Relaxed point defects in Bi2SeS2 (Pnma)

Each is one defect in a periodic cell, named by the atoms that it adds and removes. Nearby atoms may have rearranged, and its site needn't be the most stable one. Unless it was free, the lattice is the bulk crystal's, which may come from another functional.

One S vacancy (Bi24S23Se12, charge +2), relaxed in r2SCAN+rVV10:
59
Lattice="0 0 11.2587 11.7376 0 0 0 12.0858 0" pbc="T T T"
Bi 1.744 3.037 0.343
Bi 1.743 11.067 0.338
Bi 1.808 7.056 0.362
Se 7.389 7.031 0.691
Se 7.354 2.884 0.788
Se 7.342 11.168 0.763
S 11.157 7.055 1.429
S 11.135 3.012 1.464
S 11.13 11.089 1.46
Bi 5.61 0.988 1.73
S 2.498 1.005 2.088
S 2.46 5.031 2.099
Bi 6.019 4.992 2.073
S 2.463 9.068 2.099
Bi 6.013 9.075 2.067
S 8.304 5.027 3.516
S 8.303 9.06 3.504
Bi 0.292 1.029 3.635
Bi 0.22 5.059 3.588
Bi 0.22 9.08 3.592
S 5.364 2.985 4.219
S 5.326 7.048 4.201
S 5.357 11.116 4.212
Se 1.54 3.066 5.048
Se 1.514 7.072 5.032
Se 1.538 11.079 5.043
Bi 7.756 7.044 5.187
Bi 7.647 10.871 5.438
Bi 7.648 3.213 5.459
Bi 4.113 1.019 6
Bi 4.047 5.053 5.959
Bi 4.049 9.075 5.954
Se 10.161 0.98 6.108
Se 10.242 5.024 6.227
Se 10.238 9.028 6.225
S 6.513 4.999 7.022
S 6.512 9.116 7.026
S 6.486 1.013 7.107
Bi 11.478 2.971 7.623
Bi 11.472 11.084 7.629
Bi 11.547 7.027 7.68
S 3.574 7.057 7.729
S 3.52 3.052 7.759
S 3.513 11.061 7.752
S 9.22 3.018 9.129
S 9.278 7.048 9.137
S 9.216 11.079 9.129
Bi 5.769 3.055 9.206
Bi 5.766 11.062 9.199
Bi 5.771 7.059 9.396
S 0.545 1 9.791
S 0.558 5.008 9.785
S 0.557 9.084 9.79
Se 4.296 1.033 10.492
Se 4.401 5.06 10.648
Se 4.401 9.081 10.643
Bi 9.897 1 10.872
Bi 9.924 5.041 10.883
Bi 9.922 9.047 10.888

One S vacancy (Bi24S23Se12, charge -2), relaxed in r2SCAN+rVV10:
59
Lattice="0 0 11.2587 11.7376 0 0 0 12.0858 0" pbc="T T T"
Bi 1.832 3.035 0.282
Bi 1.752 7.044 0.3
Bi 1.858 11.075 0.286
Se 7.498 3.194 0.5
Se 7.318 7.055 0.646
Se 7.529 11.001 0.671
S 11.149 3.018 1.388
S 11.121 7.044 1.421
S 11.163 11.055 1.353
Bi 6.019 4.993 1.939
Bi 6.036 9.121 2.006
S 2.441 0.986 2.06
S 2.413 5.036 2.081
S 2.403 9.047 2.078
Bi 6.927 1.069 2.772
Bi 0.225 1.031 3.507
S 8.273 5.162 3.498
Bi 0.169 5.063 3.552
S 8.24 9.047 3.552
Bi 0.163 9.063 3.551
S 5.35 2.896 4.199
S 5.216 7.078 4.256
S 5.116 10.966 4.337
Se 1.512 3.027 4.936
Bi 7.839 3.044 5.026
Se 1.473 7.064 4.984
Se 1.485 11.092 4.961
Bi 7.601 11.178 5.153
Bi 7.58 7.101 5.331
Bi 4.02 9.097 6.03
Bi 4.063 1.008 6.068
Bi 4.039 5.054 6.105
Se 10.214 0.961 6.156
Se 10.243 4.988 6.219
Se 10.225 9.02 6.228
S 6.433 0.99 7.114
S 6.407 5.081 7.163
S 6.343 9.002 7.196
Bi 11.582 2.998 7.579
Bi 11.544 11.035 7.573
Bi 11.509 7.029 7.688
S 3.393 3.016 7.805
S 3.336 6.945 7.832
S 3.405 11.113 7.85
S 9.317 2.998 9.051
S 9.216 7.035 9.103
S 9.288 11.082 9.079
Bi 5.663 7.046 9.177
Bi 5.707 3.01 9.293
Bi 5.686 11.154 9.3
S 0.606 0.992 9.769
S 0.577 4.991 9.76
S 0.547 9.045 9.759
Se 4.333 5.001 10.696
Se 4.353 9.111 10.67
Se 4.498 1.046 10.817
Bi 9.952 1.003 10.812
Bi 9.831 4.979 10.851
Bi 9.845 9.123 10.884

One S vacancy (Bi24S23Se12, charge -1, atomic moments summing to 0.7 μB), loosely relaxed in r2SCAN+rVV10:
59
Lattice="0 0 11.2587 11.7376 0 0 0 12.0858 0" pbc="T T T"
Bi 1.826 3.017 0.299
Bi 1.778 7.043 0.317
Bi 1.845 11.079 0.298
Se 7.362 7.037 0.643
Se 7.446 3.039 0.681
Se 7.479 11.062 0.717
S 11.159 3.016 1.398
S 11.142 7.041 1.426
S 11.171 11.053 1.379
Bi 6.017 5.013 1.993
Bi 6.032 9.086 2.014
S 2.446 0.992 2.072
S 2.439 5.026 2.083
S 2.44 9.048 2.08
Bi 6.572 1.034 2.585
Bi 0.227 1.015 3.528
S 8.251 5.082 3.519
S 8.268 9.026 3.528
Bi 0.194 5.053 3.569
Bi 0.194 9.07 3.562
S 5.202 3.026 4.201
S 5.249 7.069 4.229
S 5.206 11.074 4.214
Se 1.497 3.018 4.98
Se 1.494 7.058 4.997
Se 1.502 11.098 4.979
Bi 7.65 2.98 5.095
Bi 7.641 11.12 5.151
Bi 7.626 7.059 5.3
Bi 4.032 1.028 6.066
Bi 4.049 5.079 6.061
Bi 4.068 9.088 6.069
Se 10.183 0.962 6.156
Se 10.212 4.991 6.209
Se 10.226 9.027 6.213
S 6.436 1.011 7.057
S 6.435 5.044 7.105
S 6.445 9.086 7.121
Bi 11.513 2.984 7.585
Bi 11.521 11.048 7.582
Bi 11.502 7.015 7.659
S 3.42 3.035 7.797
S 3.426 7.063 7.808
S 3.449 11.103 7.833
S 9.265 2.999 9.099
S 9.241 7.031 9.121
S 9.275 11.071 9.101
Bi 5.763 7.064 9.194
Bi 5.698 3.007 9.28
Bi 5.725 11.155 9.324
S 0.591 0.993 9.774
S 0.557 5.003 9.777
S 0.554 9.043 9.77
Se 4.379 5.059 10.637
Se 4.406 9.107 10.655
Se 4.441 1.047 10.762
Bi 9.942 0.99 10.837
Bi 9.88 4.981 10.882
Bi 9.891 9.09 10.887

One Se vacancy (Bi24S24Se11, charge +2), relaxed in r2SCAN+rVV10:
59
Lattice="0 0 11.2587 11.7376 0 0 0 12.0858 0" pbc="T T T"
Bi 1.855 3.024 0.343
Bi 1.841 7.076 0.333
Bi 1.839 11.068 0.336
Se 7.357 6.993 0.669
Se 7.349 11.08 0.676
S 11.209 7.05 1.441
S 11.207 11.088 1.442
S 11.227 3.026 1.456
Bi 6.007 9.041 1.933
S 2.515 1.008 2.107
S 2.513 5.034 2.107
S 2.483 9.067 2.098
Bi 5.858 0.822 2.263
Bi 5.852 5.176 2.262
S 8.231 1.09 3.385
S 8.232 4.947 3.389
S 8.278 9.05 3.459
Bi 0.249 1.032 3.598
Bi 0.248 5.046 3.594
Bi 0.227 9.082 3.592
S 5.273 7 4.122
S 5.261 11.104 4.128
S 5.217 3.016 4.201
Se 1.516 7.077 5.028
Se 1.512 11.097 5.035
Se 1.477 3.042 5.106
Bi 7.644 3.014 5.208
Bi 7.723 7.064 5.221
Bi 7.704 11.039 5.216
Bi 4.009 0.992 6.021
Bi 4.011 5.071 6.023
Se 10.161 0.945 6.185
Se 10.168 5.05 6.194
Se 10.209 9.04 6.217
Bi 3.982 9.079 6.155
S 6.49 9.063 6.912
S 6.43 0.98 7.016
S 6.434 5.066 7.009
Bi 11.351 2.999 7.648
Bi 11.52 7.028 7.636
Bi 11.507 11.065 7.634
S 3.475 3.024 7.768
S 3.479 7.06 7.828
S 3.476 11.083 7.834
Bi 5.77 3.037 9.004
S 9.28 7.048 9.166
S 9.271 11.082 9.167
S 9.133 3.022 9.258
Bi 5.817 7.032 9.315
Bi 5.816 11.127 9.304
S 0.571 1.015 9.783
S 0.58 5.019 9.775
S 0.588 9.061 9.807
Se 4.575 1.11 10.644
Se 4.537 4.978 10.633
Se 4.407 9.086 10.603
Bi 9.978 0.964 10.924
Bi 9.984 5.072 10.922
Bi 9.948 9.059 10.916

One Bi vacancy (Bi23S24Se12, charge -3), relaxed in r2SCAN+rVV10:
59
Lattice="0 0 11.2587 11.7376 0 0 0 12.0858 0" pbc="T T T"
Bi 1.733 7.05 0.329
Bi 1.811 3.015 0.379
Bi 1.814 11.101 0.384
Se 7.498 3.157 0.466
Se 7.501 10.899 0.464
Se 7.316 7.023 0.667
S 11.119 3.043 1.422
S 11.124 11.061 1.418
S 11.124 7.057 1.477
Bi 6.073 4.908 1.954
Bi 6.076 9.157 1.956
S 2.331 1.012 2.143
S 2.418 5.039 2.13
S 2.425 9.062 2.125
S 8.33 1.015 3.472
S 8.299 5.015 3.519
S 8.302 9.079 3.509
Bi 0.02 1.032 3.608
Bi 0.167 5.083 3.603
Bi 0.179 9.072 3.599
S 5.294 3.036 4.246
S 5.291 7.056 4.207
S 5.298 11.076 4.234
Se 1.476 3.022 4.955
Se 1.49 7.078 5.031
Se 1.48 11.138 4.96
Bi 7.72 2.925 5.194
Bi 7.719 11.171 5.182
Bi 7.644 7.046 5.278
Bi 4.114 1.015 5.942
Bi 4.115 4.992 5.956
Bi 4.118 9.125 5.96
Se 10.326 0.984 6.331
Se 10.266 4.98 6.276
Se 10.272 9.068 6.273
S 6.474 1.004 7.078
S 6.453 5.085 7.114
S 6.453 9.031 7.12
S 3.434 3.007 7.729
Bi 11.681 3.029 7.667
S 3.427 7.062 7.746
Bi 11.686 11.023 7.66
S 3.439 11.108 7.736
Bi 11.509 7.026 7.757
S 9.375 3.004 9.087
S 9.195 7.048 9.115
S 9.379 11.091 9.086
Bi 5.644 7.062 9.16
Bi 5.682 3.002 9.32
Bi 5.688 11.123 9.32
S 0.571 5.055 9.821
S 0.575 9.036 9.811
S 0.601 1.005 9.852
Se 4.323 5.022 10.656
Se 4.329 9.108 10.653
Se 4.49 1.023 10.811
Bi 9.913 1 10.886
Bi 9.772 4.959 10.91
Bi 9.781 9.122 10.901

One Bi vacancy (Bi23S24Se12, charge -2, atomic moments summing to 0.7 μB), relaxed in r2SCAN+rVV10:
59
Lattice="0 0 11.2587 11.7376 0 0 0 12.0858 0" pbc="T T T"
Bi 1.743 7.05 0.344
Bi 1.806 3.017 0.377
Bi 1.812 11.102 0.386
Se 7.501 3.123 0.512
Se 7.495 10.955 0.502
Se 7.326 7.033 0.666
S 11.123 3.041 1.425
S 11.129 11.064 1.428
S 11.131 7.049 1.484
Bi 6.062 4.924 1.958
Bi 6.064 9.162 1.957
S 2.363 1.014 2.14
S 2.426 5.032 2.131
S 2.435 9.065 2.126
S 8.373 1.023 3.472
S 8.301 5.013 3.513
S 8.304 9.085 3.501
Bi 0.059 1.033 3.587
Bi 0.175 5.079 3.611
Bi 0.188 9.071 3.603
S 5.291 3.032 4.235
S 5.293 7.059 4.2
S 5.292 11.087 4.223
Se 1.482 3.014 4.979
Se 1.494 7.074 5.035
Se 1.485 11.141 4.973
Bi 7.695 2.962 5.207
Bi 7.699 11.15 5.186
Bi 7.65 7.053 5.267
Bi 4.109 1.018 5.931
Bi 4.114 9.12 5.949
Bi 4.113 5.001 5.951
Se 10.283 0.969 6.308
Se 10.256 4.979 6.272
Se 10.263 9.062 6.265
S 6.462 1.004 7.084
S 6.46 5.075 7.101
S 6.457 9.045 7.108
S 3.446 3.015 7.731
Bi 11.647 3.016 7.657
Bi 11.511 7.024 7.747
S 3.443 7.064 7.743
Bi 11.656 11.023 7.653
S 3.441 11.106 7.736
S 9.344 3.004 9.095
S 9.208 7.049 9.123
S 9.352 11.085 9.099
Bi 5.656 7.057 9.162
Bi 5.666 2.987 9.328
Bi 5.661 11.118 9.303
S 0.596 1.001 9.835
S 0.57 5.048 9.815
S 0.574 9.038 9.81
Se 4.331 5.028 10.655
Se 4.335 9.098 10.654
Se 4.472 1.011 10.809
Bi 9.922 0.999 10.881
Bi 9.798 4.967 10.906
Bi 9.814 9.112 10.908

One interstitial S atom (Bi24S25Se12, charge -2), relaxed in r2SCAN+rVV10:
61
Lattice="0 0 11.2587 11.7376 0 0 0 12.0858 0" pbc="T T T"
Bi 2.075 3.012 0.201
Bi 1.796 7.01 0.384
Bi 1.807 11.082 0.369
Se 7.327 7.056 0.605
Se 7.318 11.061 0.603
Se 7.335 3.009 0.738
S 11.413 2.946 1.065
S 11.129 7.001 1.407
S 11.134 11.102 1.404
S 2.526 1.031 2.044
Bi 5.865 0.989 2.036
Bi 5.898 5.052 2.044
Bi 5.969 9.057 1.961
S 2.452 4.955 2.063
S 2.421 9.054 2.111
S 8.063 0.764 3.529
S 9.966 3.022 3.476
S 8.094 5.302 3.544
S 8.189 9.08 3.506
Bi 0.111 1.12 3.616
Bi 0.056 4.981 3.695
Bi 0.172 9.08 3.664
S 5.298 3.027 4.113
S 5.143 7.135 4.234
S 5.148 11.028 4.26
Se 1.564 3.054 5.028
Bi 7.853 3.028 5.104
Se 1.539 7.159 5.064
Se 1.524 11.014 5.051
Bi 7.541 7.153 5.311
Bi 7.543 11.007 5.308
Bi 4.085 1.041 6.032
Bi 4.081 5.065 6.03
Bi 3.864 9.106 5.999
Se 10.268 0.916 6.185
Se 10.264 5.061 6.234
Se 10.18 9.008 6.189
S 6.453 1.019 7.107
S 6.454 5.072 7.098
S 6.306 9.07 7.129
Bi 11.559 2.976 7.596
Bi 11.587 7.08 7.643
Bi 11.559 11.001 7.625
S 3.504 3.046 7.79
S 3.414 7.009 7.795
S 3.41 11.153 7.791
S 9.277 3.004 9.07
S 9.287 7.032 9.114
S 9.267 11.028 9.09
Bi 5.801 3.052 9.233
Bi 5.72 7.102 9.199
Bi 5.737 11.067 9.199
S 0.605 0.916 9.658
S 0.624 5.054 9.691
S 0.562 9.04 9.823
Se 4.428 1.036 10.563
Se 4.419 5.077 10.596
Se 4.308 9.103 10.61
Bi 9.999 0.992 10.838
Bi 10.017 4.981 10.85
Bi 9.895 9.033 10.873

One interstitial Se atom (Bi24S24Se13, charge -2), loosely relaxed in r2SCAN+rVV10:
61
Lattice="0 0 11.2587 11.7376 0 0 0 12.0858 0" pbc="T T T"
Bi 1.804 7.081 0.424
Bi 1.745 3.069 0.515
Bi 1.726 11.081 0.509
Se 7.392 7.011 0.708
Se 7.277 11.035 0.742
Se 7.272 2.997 0.776
S 11.134 7.072 1.451
S 11.114 3.108 1.65
S 11.093 11.054 1.619
Bi 5.89 0.974 2.082
Bi 5.953 5.054 2.123
Bi 5.979 9.006 2.128
S 2.439 5.115 2.239
S 2.411 9.038 2.223
S 2.436 1.02 2.254
S 8.19 0.984 3.529
S 8.28 4.979 3.528
S 8.288 9.095 3.524
Bi 0.138 1.048 3.708
Bi 0.126 5.112 3.692
Bi 0.085 9.03 3.691
S 5.243 3.018 4.217
S 5.381 7.051 4.205
S 5.242 11.037 4.227
Se 1.418 3.128 5.108
Se 1.516 7.107 5.135
Se 1.422 11.033 5.067
Bi 7.62 2.994 5.281
Bi 7.822 7.014 5.328
Bi 7.627 11.055 5.289
Bi 4.152 5.107 6.032
Bi 4.148 8.966 6.034
Bi 3.927 1.006 6.177
Se 10.169 5.11 6.25
Se 10.123 0.965 6.265
Se 10.161 8.959 6.258
S 6.551 5.093 7.071
S 6.549 8.985 7.103
S 6.446 0.991 7.203
Bi 11.539 7.033 7.65
Bi 11.632 11.14 7.613
S 1.716 1.023 7.679
Bi 11.562 2.914 7.676
S 3.655 3.238 7.788
S 3.506 7.033 7.833
S 3.616 10.846 7.78
S 9.134 3.007 9.25
S 9.281 7.053 9.205
S 9.198 11.13 9.228
Bi 5.851 3.042 9.299
Bi 5.814 11.059 9.281
Bi 5.742 7.062 9.359
S 0.575 5.001 9.892
S 0.576 9.111 9.898
Se 0.32 1.057 10.147
Se 4.373 1.024 10.583
Se 4.391 5.049 10.712
Se 4.378 9.062 10.719
Bi 9.907 5.026 10.945
Bi 9.912 9.087 10.931
Bi 9.554 0.994 11.059

One interstitial Se atom (Bi24S24Se13, charge -1, atomic moments summing to 0.7 μB), loosely relaxed in r2SCAN+rVV10:
61
Lattice="0 0 11.2587 11.7376 0 0 0 12.0858 0" pbc="T T T"
Bi 1.809 7.073 0.424
Bi 1.837 3.099 0.497
Bi 1.819 11.046 0.506
Se 7.372 7.017 0.715
Se 7.303 11.066 0.729
Se 7.297 2.97 0.756
S 11.145 7.063 1.48
S 11.168 3.07 1.588
S 11.157 11.064 1.589
Bi 5.882 0.978 2.085
Bi 5.963 5.049 2.115
Bi 5.976 9.01 2.115
S 2.489 1.023 2.246
S 2.449 9.016 2.241
S 2.457 5.109 2.251
S 8.174 0.989 3.523
S 8.268 4.974 3.524
S 8.27 9.108 3.514
Bi 0.183 1.036 3.645
Bi 0.147 5.098 3.686
Bi 0.126 9.041 3.676
S 5.331 7.05 4.173
S 5.21 2.996 4.255
S 5.207 11.075 4.264
Se 1.438 3.089 5.127
Se 1.506 7.086 5.131
Se 1.448 11.06 5.088
Bi 7.608 2.995 5.273
Bi 7.756 7.029 5.298
Bi 7.61 11.062 5.277
Bi 4.117 8.994 6.045
Bi 4.12 5.094 6.053
Bi 3.969 1.008 6.216
Se 10.105 0.969 6.219
Se 10.136 5.148 6.221
Se 10.129 8.92 6.22
S 6.524 5.097 7.079
S 6.522 8.985 7.1
S 6.432 1.002 7.179
Bi 11.465 2.992 7.58
Bi 11.519 11.071 7.554
Bi 11.529 7.037 7.664
S 3.62 3.211 7.822
S 3.482 7.041 7.844
S 3.597 10.879 7.808
S 1.552 1.012 7.959
S 9.155 3.003 9.243
S 9.287 7.054 9.227
S 9.206 11.124 9.223
Bi 5.846 3.055 9.311
Bi 5.735 7.064 9.322
Bi 5.822 11.061 9.299
S 0.587 4.998 9.89
S 0.592 9.111 9.899
Se 0.469 1.039 10.161
Se 4.378 1.025 10.583
Se 4.394 5.05 10.715
Se 4.387 9.078 10.711
Bi 9.935 9.089 10.943
Bi 9.574 1.005 11.05
Bi 9.933 5.019 10.959

One interstitial Bi atom (Bi25S24Se12, charge +5), loosely relaxed in r2SCAN+rVV10:
61
Lattice="0 0 11.2587 11.7376 0 0 0 12.0858 0" pbc="T T T"
Bi 1.819 7.027 0.295
Bi 1.762 10.921 0.354
Se 7.342 11 0.568
Se 7.42 3.001 0.659
Se 7.33 7.036 0.668
S 11.115 7.065 1.386
S 11.094 11.119 1.431
S 0.074 2.981 1.453
Bi 6.002 9.056 2.022
Bi 6.152 0.954 2.069
Bi 6.079 5.017 2.122
S 2.347 8.95 2.055
Bi 2.609 2.88 2.359
S 2.567 5.517 2.407
S 2.658 0.06 2.695
Bi 0.063 9.055 3.447
S 8.323 0.971 3.609
Bi 11.232 1.091 3.63
S 8.283 5.027 3.588
Bi 0.115 5.24 3.583
S 8.223 9.047 3.583
S 5.23 2.974 4.184
S 5.271 7.003 4.324
S 5.325 11.094 4.332
Se 1.557 11.366 4.481
Se 1.422 3.013 4.792
Se 1.423 7.219 5.084
Bi 7.688 7.039 5.324
Bi 7.605 3.041 5.36
Bi 7.693 10.985 5.427
Bi 4.107 0.88 6.03
Bi 4.033 5.172 6.038
Bi 4.049 9.032 6.048
Se 10.213 5.082 6.162
Se 10.254 9.184 6.211
Se 10.189 0.953 6.268
S 6.415 1.014 7.199
S 6.389 4.95 7.16
S 6.413 9.099 7.209
Bi 11.544 7.121 7.534
Bi 11.335 3.059 7.634
S 3.274 11.054 7.749
S 3.425 7.063 7.811
Bi 11.567 11.038 7.818
S 3.338 3.013 7.865
S 9.208 3.041 9.116
S 9.22 7.053 9.141
S 9.33 11.18 9.175
Bi 5.749 3.011 9.307
Bi 5.726 7.066 9.273
Bi 5.521 11.059 9.263
S 0.513 5.122 9.619
S 0.56 1.002 9.683
S 0.514 9.084 9.818
Bi 2.192 3.094 10.256
Se 4.391 5.049 10.741
Se 4.3 9.015 10.686
Se 4.274 1.036 10.846
Bi 9.883 5.116 10.835
Bi 9.973 1.061 10.92
Bi 9.825 9.066 10.917

One interstitial Bi atom (Bi25S24Se12, charge +3), loosely relaxed in r2SCAN+rVV10:
61
Lattice="0 0 11.2587 11.7376 0 0 0 12.0858 0" pbc="T T T"
Bi 2.056 3.053 0.029
Bi 1.825 7.11 0.21
Bi 1.817 11.075 0.21
Se 7.343 6.97 0.7
Se 7.34 11.059 0.708
Se 7.323 2.948 0.768
S 11.427 3.061 1.123
S 11.191 7.056 1.336
S 11.188 11.128 1.34
S 2.559 1.055 1.937
S 2.558 5.033 1.941
S 2.462 9.091 2.007
Bi 5.775 0.864 2.118
Bi 5.784 5.09 2.125
Bi 5.999 9.018 2.054
Bi 9.24 2.98 2.661
Bi 0.197 9.1 3.413
Bi 0.421 1.023 3.487
Bi 0.406 5.098 3.475
S 8.246 9.043 3.549
S 8.011 0.888 3.625
S 8.043 5.094 3.602
S 5.279 7.018 4.245
S 5.197 3.004 4.281
S 5.264 11.041 4.264
Se 1.56 7.118 4.918
Se 1.56 11.088 4.919
Se 1.595 3.067 4.969
Bi 7.656 7.168 5.411
Bi 7.643 10.905 5.416
Bi 7.437 2.999 5.616
Bi 3.987 0.939 6.031
Bi 3.979 5.075 6.024
Se 10.24 0.994 6.064
Se 10.245 5.049 6.065
Bi 3.972 9.044 6.103
Se 10.266 9.063 6.102
S 6.404 0.972 7.116
S 6.403 5.044 7.103
S 6.444 9.033 7.087
Bi 11.501 3.023 7.475
Bi 11.573 7.04 7.485
Bi 11.562 11.091 7.488
S 3.454 3.012 7.786
S 3.466 7.049 7.83
S 3.475 11.041 7.823
S 9.231 3.044 8.987
S 9.281 7.091 9.013
S 9.271 11.083 9.012
Bi 5.712 3.028 9.094
Bi 5.798 7.075 9.364
Bi 5.805 11.059 9.369
S 0.648 1.014 9.623
S 0.645 5.073 9.624
S 0.591 9.085 9.712
Se 4.466 1.037 10.618
Bi 9.995 0.995 10.642
Se 4.456 5.022 10.622
Bi 9.99 5.095 10.655
Se 4.39 9.074 10.657
Bi 9.963 9.092 10.799

One interstitial Bi atom (Bi25S24Se12, charge +6, atomic moments summing to 0.7 μB), loosely relaxed in r2SCAN+rVV10:
61
Lattice="0 0 11.2587 11.7376 0 0 0 12.0858 0" pbc="T T T"
Bi 1.782 10.96 0.287
Bi 1.793 7.055 0.377
Se 7.361 7.038 0.615
Se 7.356 11.009 0.558
Se 7.434 2.988 0.665
S 11.083 7.089 1.428
S 11.112 11.123 1.384
S 0.013 3.028 1.466
S 2.38 9.029 2.033
Bi 6.041 9.046 2.007
Bi 6.135 0.954 2.078
Bi 6.12 5.019 2.096
Bi 2.529 2.983 2.446
S 2.709 0.167 2.614
S 2.468 5.681 2.65
Bi 0.078 9.102 3.358
S 8.309 0.964 3.625
Bi 11.22 1.094 3.64
S 8.311 5.033 3.596
Bi 11.579 5.128 3.587
S 8.26 9.049 3.575
S 5.229 2.991 4.153
S 5.292 6.996 4.32
S 5.338 11.097 4.344
Se 1.641 11.444 4.392
Se 1.333 3.024 4.852
Se 1.439 7.116 4.867
Bi 7.7 7.056 5.341
Bi 7.594 3.035 5.378
Bi 7.719 10.98 5.416
Bi 4.114 0.884 6.041
Bi 4.045 5.152 6.034
Bi 4.057 9.036 6.028
Se 10.189 5.047 6.221
Se 10.392 9.123 6.163
Se 10.223 0.912 6.278
S 6.427 1.026 7.209
S 6.389 4.966 7.157
S 6.399 9.069 7.219
Bi 11.556 7.069 7.639
Bi 11.359 3.021 7.673
S 3.284 11.054 7.736
S 3.361 7.056 7.777
Bi 11.621 11.013 7.809
S 3.338 3.017 7.88
S 9.212 3.036 9.125
S 9.294 7.036 9.117
S 9.349 11.133 9.13
Bi 5.758 3.015 9.304
Bi 5.628 7.062 9.264
Bi 5.538 11.047 9.263
S 0.541 0.984 9.695
S 0.526 5.105 9.654
S 0.541 9.044 9.823
Bi 2.215 3.061 10.265
Se 4.284 9.034 10.685
Se 4.286 1.04 10.835
Se 4.331 5.041 10.797
Bi 9.905 5.078 10.843
Bi 9.926 1.009 10.888
Bi 9.838 9.069 10.915

One interstitial Bi atom (Bi25S24Se12, charge +4, atomic moments summing to 0.7 μB), loosely relaxed in r2SCAN+rVV10:
61
Lattice="0 0 11.2587 11.7376 0 0 0 12.0858 0" pbc="T T T"
Bi 1.8 6.999 0.351
Bi 1.779 10.91 0.393
Se 7.342 11.022 0.549
Se 7.336 7 0.629
Se 7.407 2.995 0.667
S 11.111 7.072 1.43
S 11.113 11.084 1.453
S 11.366 3.037 1.659
Bi 6.038 9.05 2.006
Bi 6.103 0.951 2.053
Bi 2.238 2.921 2.08
Bi 6.049 5.013 2.093
S 2.384 8.934 2.083
S 2.518 5.48 2.432
S 2.613 0.113 2.713
S 8.295 5.036 3.542
Bi 0.098 9.044 3.488
S 8.3 9.043 3.51
S 8.334 0.966 3.563
Bi 0.036 5.208 3.75
Bi 11.262 1.07 3.782
S 5.263 2.978 4.146
S 5.308 7.04 4.244
S 5.374 11.049 4.241
Se 1.653 11.304 4.508
Se 1.361 3.003 4.89
Se 1.43 7.207 5.142
Bi 7.625 3.04 5.304
Bi 7.706 7.05 5.275
Bi 7.735 10.982 5.35
Bi 4.138 0.925 5.957
Bi 4.064 5.132 5.953
Bi 4.055 9.034 6.004
Se 10.291 9.203 6.245
Se 10.17 5.075 6.261
Se 10.151 0.979 6.361
S 6.462 0.971 7.118
S 6.439 5.009 7.073
S 6.428 9.085 7.148
Bi 11.524 7.134 7.643
S 3.557 3.006 7.682
Bi 11.363 3.07 7.713
S 3.303 11.073 7.705
S 3.457 7.035 7.761
Bi 11.571 11.069 7.899
Bi 5.872 3.006 9.227
S 9.215 3.044 9.201
Bi 5.731 7.084 9.204
S 9.218 7.074 9.172
Bi 5.534 11.053 9.208
S 9.328 11.169 9.217
S 0.466 5.116 9.731
S 0.531 1.003 9.832
S 0.518 9.088 9.836
Bi 2.279 3.108 10.166
Se 4.31 9.024 10.647
Se 4.329 1.068 10.741
Se 4.417 5.019 10.667
Bi 9.829 5.134 10.933
Bi 9.922 1.05 11.016
Bi 9.837 9.08 10.972

One interstitial Bi atom (Bi25S24Se12, charge +2, atomic moments summing to 0.7 μB), relaxed in r2SCAN+rVV10:
61
Lattice="0 0 11.2587 11.7376 0 0 0 12.0858 0" pbc="T T T"
Bi 2.043 3.049 0.045
Bi 1.781 7.089 0.229
Bi 1.783 11.081 0.228
Se 7.306 2.994 0.733
Se 7.335 6.989 0.682
Se 7.346 11.056 0.676
S 11.332 3.026 0.961
S 11.157 7.024 1.372
S 11.162 11.131 1.37
S 2.534 1.072 1.946
S 2.522 4.996 1.949
S 2.44 9.074 2.011
Bi 5.847 0.936 2.058
Bi 5.808 5.033 2.059
Bi 5.996 9.03 2.055
Bi 9.45 3.017 2.834
Bi 0.173 9.088 3.419
Bi 0.41 1.016 3.532
Bi 0.391 5.072 3.543
S 8.245 9.056 3.536
S 8.071 0.907 3.587
S 8.045 5.104 3.591
S 5.219 3.003 4.268
S 5.283 7.044 4.252
S 5.278 11.071 4.255
Se 1.557 7.119 4.933
Se 1.569 11.054 4.926
Se 1.621 3.053 5.005
Bi 7.657 7.171 5.395
Bi 7.648 10.943 5.394
Bi 7.462 3.021 5.591
Bi 3.989 9.057 6.041
Bi 4.019 0.954 6.051
Se 10.272 0.968 6.084
Se 10.272 5.05 6.087
Bi 4.009 5.08 6.056
Se 10.26 9.049 6.091
S 6.43 0.982 7.13
S 6.432 5.054 7.118
S 6.442 9.053 7.081
Bi 11.533 3.011 7.477
Bi 11.585 7.053 7.508
Bi 11.571 11.061 7.507
S 3.488 3.022 7.796
S 3.456 7.075 7.806
S 3.463 11.042 7.81
S 9.219 3.027 8.961
S 9.266 7.103 8.993
S 9.27 11.038 8.995
Bi 5.757 3.033 9.185
Bi 5.781 7.103 9.349
Bi 5.773 11.052 9.333
S 0.616 0.976 9.62
S 0.619 5.074 9.621
S 0.575 9.069 9.752
Se 4.434 1.027 10.602
Bi 9.955 0.988 10.649
Se 4.417 5.055 10.596
Bi 9.955 5.061 10.641
Se 4.362 9.079 10.662
Bi 9.921 9.066 10.793
